Relaxed structures from a DFT study of the CsCl-type IrAl(110) / 7.9 C atoms per nm² / CsCl-type IrAl(110) junction

They can include metastable forms and reference structures, such as a clean host or a free molecule. Learned potentials proposed many of the starting structures, and made any amorphous part.

One of the parted halves (28 Al, 5 C and 28 Ir atoms), relaxed in r2SCAN with the first 20 atoms held:
61
Lattice="7.3328 0 0 2.4443 8.6418 0 0 0 35" pbc="T T F"
Ir 3.666 0 6.5
Al 6.111 0.864 6.5
Ir 1.222 1.728 6.5
Al 3.666 2.593 6.5
Ir 6.111 3.457 6.5
Al 1.222 4.321 6.5
Ir 3.666 5.185 6.5
Al 6.111 6.049 6.5
Ir 8.555 6.913 6.5
Al 3.666 7.778 6.5
Ir 0 0 8.617
Al 2.444 0.864 8.617
Ir 4.889 1.728 8.617
Al 7.333 2.593 8.617
Ir 2.444 3.457 8.617
Al 4.889 4.321 8.617
Ir 7.333 5.185 8.617
Al 2.444 6.049 8.617
Ir 4.889 6.913 8.617
Al 7.333 7.778 8.617
Al 6.115 0.862 10.721
Ir 1.226 1.729 10.725
Al 3.677 2.59 10.716
Ir 6.116 3.463 10.716
Al 8.547 4.329 10.717
Ir 3.668 5.192 10.728
Al 6.107 6.05 10.723
Ir 8.551 6.912 10.73
Al 3.663 7.776 10.727
Ir 6.108 8.635 10.737
Al 2.459 0.86 12.845
Ir 4.917 1.761 12.811
Ir 2.45 3.469 12.796
Ir 7.319 5.191 12.826
Ir 4.876 6.893 12.846
Ir 2.442 8.633 12.818
Al 7.341 2.584 12.859
Al 4.885 4.332 12.873
Al 2.444 6.046 12.876
Al 7.325 7.793 12.864
Ir 6.096 8.64 14.844
Ir 1.203 1.688 14.882
Al 3.639 2.593 14.932
Ir 6.123 3.464 14.911
Al 1.225 4.288 14.931
Ir 8.591 6.911 14.911
Ir 3.678 5.199 15.002
Al 3.69 7.809 15.045
Al 6.158 0.776 15.102
Al 6.098 6.116 15.107
Ir 4.869 1.833 16.929
Al 7.309 2.56 17.01
Ir 7.321 5.152 17.022
Al 2.205 6.219 17.039
Ir 2.407 3.271 17.084
Al 5.072 4.307 17.227
C 3.31 4.866 17.796
C 2.999 1.623 17.89
C 3.619 0.482 18.089
C 6.744 6.665 18.051
C 6.31 7.827 18.281

One of the parted halves (25 Al and 25 Ir atoms), relaxed in r2SCAN with the first 20 atoms held:
50
Lattice="7.3328 0 0 2.4443 8.6418 0 0 0 35" pbc="T T F"
Al 2.47 0.847 25.557
Ir 4.915 1.711 25.557
Al 7.359 2.575 25.557
Ir 2.47 3.439 25.557
Al 4.915 4.304 25.557
Ir 7.359 5.168 25.557
Al 2.47 6.032 25.557
Ir 4.915 6.896 25.557
Al 7.359 7.76 25.557
Ir 2.47 8.624 25.557
Al 6.137 0.847 27.674
Ir 1.248 1.711 27.674
Al 3.693 2.575 27.674
Ir 6.137 3.439 27.674
Al 1.248 4.304 27.674
Ir 3.693 5.168 27.674
Al 6.137 6.032 27.674
Ir 8.581 6.896 27.674
Al 3.693 7.76 27.674
Ir 6.137 8.624 27.674
Al 6.139 0.848 19.094
Al 3.694 2.577 19.094
Al 1.25 4.305 19.094
Al 6.138 6.034 19.094
Al 3.694 7.762 19.093
Ir 1.25 1.714 19.311
Ir 6.139 3.442 19.312
Ir 3.695 5.171 19.312
Ir 8.583 6.899 19.312
Ir 6.139 8.627 19.311
Al 2.471 0.847 21.296
Al 7.36 2.576 21.296
Al 4.915 4.304 21.297
Al 2.471 6.032 21.296
Al 7.359 7.761 21.296
Ir 4.916 1.712 21.384
Ir 2.472 3.44 21.384
Ir 7.36 5.169 21.384
Ir 4.915 6.897 21.385
Ir 2.472 8.625 21.384
Al 6.137 0.847 23.447
Al 3.693 2.575 23.447
Al 1.248 4.304 23.447
Al 6.137 6.032 23.447
Al 3.693 7.76 23.447
Ir 1.248 1.711 23.454
Ir 6.137 3.44 23.455
Ir 3.693 5.168 23.455
Ir 8.582 6.896 23.455
Ir 6.137 8.625 23.454

One of the parted halves (25 Al and 25 Ir atoms), relaxed in r2SCAN with the first 20 atoms held:
50
Lattice="7.3328 0 0 2.4443 8.6418 0 0 0 35" pbc="T T F"
Ir 3.666 0 6.5
Al 6.111 0.864 6.5
Ir 1.222 1.728 6.5
Al 3.666 2.593 6.5
Ir 6.111 3.457 6.5
Al 1.222 4.321 6.5
Ir 3.666 5.185 6.5
Al 6.111 6.049 6.5
Ir 8.555 6.913 6.5
Al 3.666 7.778 6.5
Ir 0 0 8.617
Al 2.444 0.864 8.617
Ir 4.889 1.728 8.617
Al 7.333 2.593 8.617
Ir 2.444 3.457 8.617
Al 4.889 4.321 8.617
Ir 7.333 5.185 8.617
Al 2.444 6.049 8.617
Ir 4.889 6.913 8.617
Al 7.333 7.778 8.617
Al 6.109 0.861 10.727
Ir 1.22 1.726 10.72
Al 3.665 2.59 10.727
Ir 6.109 3.454 10.72
Al 8.553 4.319 10.728
Ir 3.665 5.183 10.719
Al 6.108 6.046 10.727
Ir 8.553 6.911 10.72
Al 3.664 7.776 10.727
Ir 6.108 8.639 10.72
Ir 4.885 1.724 12.79
Ir 2.442 3.453 12.79
Ir 7.33 5.181 12.791
Ir 4.885 6.908 12.791
Ir 9.774 8.638 12.79
Al 2.442 0.86 12.879
Al 7.331 2.588 12.878
Al 4.886 4.316 12.878
Al 2.442 6.046 12.878
Al 7.33 7.774 12.878
Ir 1.22 1.722 14.864
Ir 6.107 3.45 14.862
Ir 3.663 5.178 14.863
Ir 8.552 6.908 14.863
Ir 6.108 8.635 14.863
Al 6.107 0.858 15.082
Al 3.664 2.586 15.083
Al 8.552 4.315 15.081
Al 6.107 6.043 15.08
Al 3.663 7.771 15.082

One of the parted halves (28 Al, 5 C and 28 Ir atoms), relaxed in r2SCAN with the first 20 atoms held:
61
Lattice="7.3328 0 0 2.4443 8.6418 0 0 0 35" pbc="T T F"
Al 2.47 0.847 25.557
Ir 4.915 1.711 25.557
Al 7.359 2.575 25.557
Ir 2.47 3.439 25.557
Al 4.915 4.304 25.557
Ir 7.359 5.168 25.557
Al 2.47 6.032 25.557
Ir 4.915 6.896 25.557
Al 7.359 7.76 25.557
Ir 2.47 8.624 25.557
Al 6.137 0.847 27.674
Ir 1.248 1.711 27.674
Al 3.693 2.575 27.674
Ir 6.137 3.439 27.674
Al 1.248 4.304 27.674
Ir 3.693 5.168 27.674
Al 6.137 6.032 27.674
Ir 8.581 6.896 27.674
Al 3.693 7.76 27.674
Ir 6.137 8.624 27.674
C 2.594 2.168 15.512
C 1.424 2.803 15.489
C 3.505 1.232 15.59
C 4.332 0.278 15.931
C 8.215 3.979 15.873
Ir 4.881 1.831 17.196
Al 7.256 2.419 17.173
Ir 2.64 3.647 17.194
Al 5.046 4.435 17.166
Ir 7.463 5.091 17.229
Al 7.25 7.54 17.155
Al 3.671 7.747 19.037
Al 6.16 0.766 19.085
Ir 1.218 1.68 19.225
Al 3.657 2.555 19.231
Ir 3.71 5.186 19.241
Al 6.057 6.069 19.166
Ir 8.544 6.886 19.233
Ir 6.13 3.423 19.298
Al 1.291 4.287 19.258
Ir 6.105 8.604 19.259
Al 2.464 0.833 21.322
Al 7.369 2.543 21.311
Al 4.887 4.312 21.317
Al 2.462 6.026 21.301
Ir 4.897 6.894 21.345
Al 7.349 7.752 21.28
Ir 2.456 8.6 21.33
Ir 4.92 1.713 21.357
Ir 2.46 3.418 21.392
Ir 7.34 5.139 21.367
Al 6.136 0.836 23.445
Al 6.127 6.03 23.449
Ir 8.573 6.889 23.439
Al 3.684 7.755 23.447
Ir 6.136 8.614 23.439
Ir 1.239 1.694 23.451
Al 3.698 2.562 23.462
Ir 6.132 3.432 23.457
Al 1.237 4.3 23.464
Ir 3.687 5.167 23.45

One of the parted halves (24 Al, 2 C and 25 Ir atoms), relaxed in r2SCAN with the first 20 atoms held:
51
Lattice="7.3328 0 0 2.4443 8.6418 0 0 0 35" pbc="T T F"
Ir 3.666 0 6.5
Al 6.111 0.864 6.5
Ir 1.222 1.728 6.5
Al 3.666 2.593 6.5
Ir 6.111 3.457 6.5
Al 1.222 4.321 6.5
Ir 3.666 5.185 6.5
Al 6.111 6.049 6.5
Ir 8.555 6.913 6.5
Al 3.666 7.778 6.5
Ir 0 0 8.617
Al 2.444 0.864 8.617
Ir 4.889 1.728 8.617
Al 7.333 2.593 8.617
Ir 2.444 3.457 8.617
Al 4.889 4.321 8.617
Ir 7.333 5.185 8.617
Al 2.444 6.049 8.617
Ir 4.889 6.913 8.617
Al 7.333 7.778 8.617
Ir 3.672 -0.001 10.716
Al 6.113 0.864 10.736
Ir 1.219 1.736 10.721
Al 3.668 2.591 10.728
Ir 6.11 3.457 10.737
Al 8.553 4.322 10.727
Ir 3.668 5.177 10.721
Al 6.108 6.05 10.736
Ir 8.548 6.914 10.716
Al 3.666 7.778 10.718
Ir 7.319 0.005 12.776
Al 2.442 0.86 12.809
Ir 4.875 1.714 12.819
Ir 2.444 3.457 12.826
Ir 7.345 5.199 12.819
Al 2.445 6.053 12.809
Ir 4.9 6.908 12.776
Al 7.326 2.587 12.893
Al 4.894 4.326 12.893
Al 7.332 7.777 12.911
Ir 1.276 1.59 14.877
Ir 6.11 3.456 14.883
Ir 3.611 5.323 14.876
Ir 8.694 6.914 14.888
Ir 5.97 8.64 14.888
Al 6.088 0.871 15.044
Al 3.688 2.649 15.031
Al 8.532 4.264 15.031
Al 6.132 6.042 15.044
C 3.259 7.213 15.48
C 4.072 8.342 15.48

One of the parted halves (29 Al, 3 C and 28 Ir atoms), relaxed in r2SCAN with the first 20 atoms held:
60
Lattice="7.3328 0 0 2.4443 8.6418 0 0 0 35" pbc="T T F"
Al 2.47 0.847 25.557
Ir 4.915 1.711 25.557
Al 7.359 2.575 25.557
Ir 2.47 3.439 25.557
Al 4.915 4.304 25.557
Ir 7.359 5.168 25.557
Al 2.47 6.032 25.557
Ir 4.915 6.896 25.557
Al 7.359 7.76 25.557
Ir 2.47 8.624 25.557
Al 6.137 0.847 27.674
Ir 1.248 1.711 27.674
Al 3.693 2.575 27.674
Ir 6.137 3.439 27.674
Al 1.248 4.304 27.674
Ir 3.693 5.168 27.674
Al 6.137 6.032 27.674
Ir 8.581 6.896 27.674
Al 3.693 7.76 27.674
Ir 6.137 8.624 27.674
C 1.924 0.108 16.535
C 3.657 7.7 16.522
C 2.727 1.27 16.619
Al 2.526 6.067 17.019
Al 7.239 2.538 17.126
Ir 2.413 3.185 17.144
Al 4.952 4.248 17.138
Ir 4.635 1.617 17.197
Ir 7.455 5.147 17.21
Al 7.312 7.696 17.182
Al 3.737 7.819 18.812
Al 6.171 0.778 19.043
Al 6.091 6.052 19.065
Al 1.253 4.265 19.202
Ir 3.682 5.191 19.207
Ir 1.177 1.682 19.327
Al 3.637 2.559 19.263
Ir 6.094 3.411 19.269
Ir 8.652 6.9 19.259
Ir 6.141 8.566 19.335
Al 2.463 0.84 21.334
Al 7.355 2.564 21.34
Al 4.9 4.315 21.325
Ir 7.346 5.151 21.324
Al 2.481 6.033 21.324
Ir 4.91 6.885 21.321
Al 7.371 7.75 21.317
Ir 2.469 8.615 21.341
Ir 4.923 1.726 21.361
Ir 2.473 3.453 21.382
Al 6.145 0.839 23.441
Al 6.127 6.033 23.433
Ir 8.575 6.891 23.442
Al 3.691 7.756 23.436
Ir 6.136 8.618 23.442
Ir 1.248 1.706 23.456
Al 3.7 2.57 23.457
Ir 6.139 3.443 23.462
Al 1.237 4.309 23.455
Ir 3.692 5.174 23.456

One of the parted halves (24 Al, 3 C and 25 Ir atoms), relaxed in r2SCAN with the first 20 atoms held:
52
Lattice="7.3328 0 0 2.4443 8.6418 0 0 0 35" pbc="T T F"
Ir 3.666 0 6.5
Al 6.111 0.864 6.5
Ir 1.222 1.728 6.5
Al 3.666 2.593 6.5
Ir 6.111 3.457 6.5
Al 1.222 4.321 6.5
Ir 3.666 5.185 6.5
Al 6.111 6.049 6.5
Ir 8.555 6.913 6.5
Al 3.666 7.778 6.5
Ir 0 0 8.617
Al 2.444 0.864 8.617
Ir 4.889 1.728 8.617
Al 7.333 2.593 8.617
Ir 2.444 3.457 8.617
Al 4.889 4.321 8.617
Ir 7.333 5.185 8.617
Al 2.444 6.049 8.617
Ir 4.889 6.913 8.617
Al 7.333 7.778 8.617
Ir 3.671 0.001 10.714
Al 6.117 0.86 10.742
Ir 1.224 1.73 10.716
Al 3.67 2.592 10.728
Ir 6.111 3.457 10.723
Al 8.552 4.321 10.728
Ir 3.664 5.183 10.715
Al 6.104 6.054 10.741
Ir 8.551 6.912 10.714
Al 3.667 7.778 10.722
Ir 4.889 1.714 12.8
Ir 2.445 3.457 12.797
Ir 7.333 5.2 12.799
Ir 4.89 6.92 12.794
Ir 2.443 8.635 12.794
Al 2.436 0.854 12.851
Al 7.323 2.585 12.871
Al 4.899 4.328 12.871
Al 2.453 6.06 12.85
Al 7.333 7.778 12.901
Ir 3.628 0.119 14.911
Ir 1.319 1.694 14.91
Ir 6.112 3.457 14.865
Ir 3.571 5.222 14.91
Ir 8.596 6.796 14.909
Al 6.145 0.825 15.016
Al 6.078 6.09 15.016
Al 3.703 2.697 15.055
Al 8.521 4.217 15.055
C 1.953 0.12 16.011
C 2.937 6.798 16.009
C 3.667 7.78 16.484

One of the parted halves (29 Al, 2 C and 28 Ir atoms), relaxed in r2SCAN with the first 20 atoms held:
59
Lattice="7.3328 0 0 2.4443 8.6418 0 0 0 35" pbc="T T F"
Al 2.47 0.847 25.557
Ir 4.915 1.711 25.557
Al 7.359 2.575 25.557
Ir 2.47 3.439 25.557
Al 4.915 4.304 25.557
Ir 7.359 5.168 25.557
Al 2.47 6.032 25.557
Ir 4.915 6.896 25.557
Al 7.359 7.76 25.557
Ir 2.47 8.624 25.557
Al 6.137 0.847 27.674
Ir 1.248 1.711 27.674
Al 3.693 2.575 27.674
Ir 6.137 3.439 27.674
Al 1.248 4.304 27.674
Ir 3.693 5.168 27.674
Al 6.137 6.032 27.674
Ir 8.581 6.896 27.674
Al 3.693 7.76 27.674
Ir 6.137 8.624 27.674
C 4.347 6.101 16.081
C 5.606 5.912 16.151
Al 2.558 5.834 16.978
Al 7.28 2.605 17.092
Al 4.85 4.239 17.088
Ir 7.322 5.376 17.066
Al 7.358 7.866 17.135
Ir 4.867 1.744 17.269
Ir 2.423 3.367 17.287
Al 6.208 0.827 19.098
Al 6.114 6.089 19.11
Al 3.753 7.79 19.085
Al 1.23 4.33 19.19
Ir 8.688 6.907 19.183
Ir 1.204 1.698 19.255
Al 3.66 2.557 19.261
Ir 6.124 3.494 19.271
Ir 3.712 5.196 19.294
Ir 6.147 8.608 19.258
Al 2.469 0.851 21.309
Al 7.371 2.569 21.304
Al 4.909 4.311 21.34
Ir 7.355 5.178 21.34
Al 2.468 6.038 21.322
Al 7.372 7.764 21.269
Ir 2.471 8.616 21.339
Ir 4.932 1.727 21.362
Ir 2.466 3.443 21.398
Ir 4.92 6.901 21.351
Al 6.143 0.844 23.448
Al 6.136 6.038 23.449
Ir 8.578 6.898 23.439
Al 3.695 7.764 23.446
Ir 6.142 8.624 23.439
Ir 1.243 1.703 23.453
Al 3.697 2.573 23.46
Ir 6.142 3.443 23.456
Al 1.241 4.309 23.459
Ir 3.696 5.178 23.459
